Relaxed structures: Fm-3m LiF(100) on P4/nmm SrHCl(001)

2 cells of LiF(100) on 1 of SrHCl(001), with [010] along [100]; the film is strained by +3.0% and +3.0% in the plane and −1.6% along its normal. The learned potential PET-MAD placed the film on the substrate, for up to three pairs of terminations. DFT then relaxed up to 6 Å on each side of the interface, with the rest of the substrate held and the rest of the film rigid, and the same atoms of each slab alone.

The interface (6 Cl, 18 F, 6 H, 18 Li and 6 Sr atoms), relaxed in r2SCAN+rVV10:
54
Lattice="4.0846 0 0 0 4.0846 0 0 0 50.4" pbc="T T F"
Cl 2.045 0.005 6.645
Sr 0.003 2.046 7.758
H 0.001 0.001 9.163
H 2.04 2.044 9.161
Sr 2.041 0.002 10.557
Cl 0 2.042 11.609
Cl 2.042 0 13.666
Sr 0 2.042 14.7
H 0 0 16.108
H 2.042 2.042 16.108
Sr 2.042 0 17.517
Cl 0 2.042 18.551
Cl 2.042 0 20.608
Sr 0.001 2.042 21.636
H 0.001 0.001 23.025
H 2.043 2.042 23.025
Sr 2.043 0.001 24.415
Cl 0.002 2.044 25.482
Li 0.012 2.042 28.213
F 2.054 2.042 28.226
F 0.014 4.084 28.226
Li 2.052 4.083 28.35
F 0.013 2.041 30.191
Li 2.056 2.041 30.192
Li 0.012 4.084 30.192
F 2.056 4.084 30.215
Li 0.013 2.041 32.146
F 2.056 2.041 32.147
F 0.014 4.083 32.147
Li 2.055 4.083 32.158
F 0.014 2.041 34.099
Li 2.056 2.041 34.099
Li 0.014 4.083 34.099
F 2.056 4.083 34.099
Li 0.014 2.041 36.05
F 2.056 2.041 36.05
F 0.014 4.083 36.05
Li 2.056 4.083 36.05
F 0.014 2.041 38.001
Li 2.056 2.041 38.001
Li 0.014 4.083 38.001
F 2.056 4.083 38.001
Li 0.014 2.041 39.952
F 2.056 2.041 39.952
F 0.014 4.083 39.952
Li 2.056 4.083 39.952
Li 0.025 0.005 41.917
F 0.013 2.039 41.907
Li 2.068 2.047 41.917
F 2.055 4.082 41.907
Li 0.017 2.041 43.824
Li 2.059 4.083 43.824
F 2.058 2.041 43.902
F 0.016 4.083 43.902

The strained slab of Fm-3m LiF(100) alone (18 F and 18 Li atoms), relaxed in r2SCAN+rVV10:
36
Lattice="4.0846 0 0 0 4.0846 0 0 0 28.8" pbc="T T F"
F 0.02 0.001 6.563
Li 2.064 0.001 6.622
Li 0.022 2.041 6.623
F 2.062 2.042 6.563
F 2.062 0 8.545
F 0.02 2.044 8.545
Li 2.06 2.042 8.53
Li 0.019 4.08 8.531
F 0.02 0.001 10.495
Li 2.06 0.002 10.498
Li 0.017 2.041 10.499
F 2.062 2.043 10.495
Li 0.019 0.001 12.451
F 2.061 0.001 12.451
F 0.019 2.043 12.451
Li 2.061 2.043 12.451
F 0.019 0.001 14.402
Li 2.061 0.001 14.402
Li 0.019 2.043 14.402
F 2.061 2.043 14.402
Li 0.019 0.001 16.353
F 2.061 0.001 16.353
F 0.019 2.043 16.353
Li 2.061 2.043 16.353
F 0.019 0.001 18.305
Li 2.061 0.001 18.305
Li 0.019 2.043 18.305
F 2.061 2.043 18.305
Li 0.03 0.007 20.27
F 0.018 2.042 20.259
Li 2.072 2.049 20.27
F 2.06 4.084 20.259
Li 2.064 0.001 22.176
Li 0.022 2.043 22.176
F 0.021 0.001 22.254
F 2.063 2.043 22.254
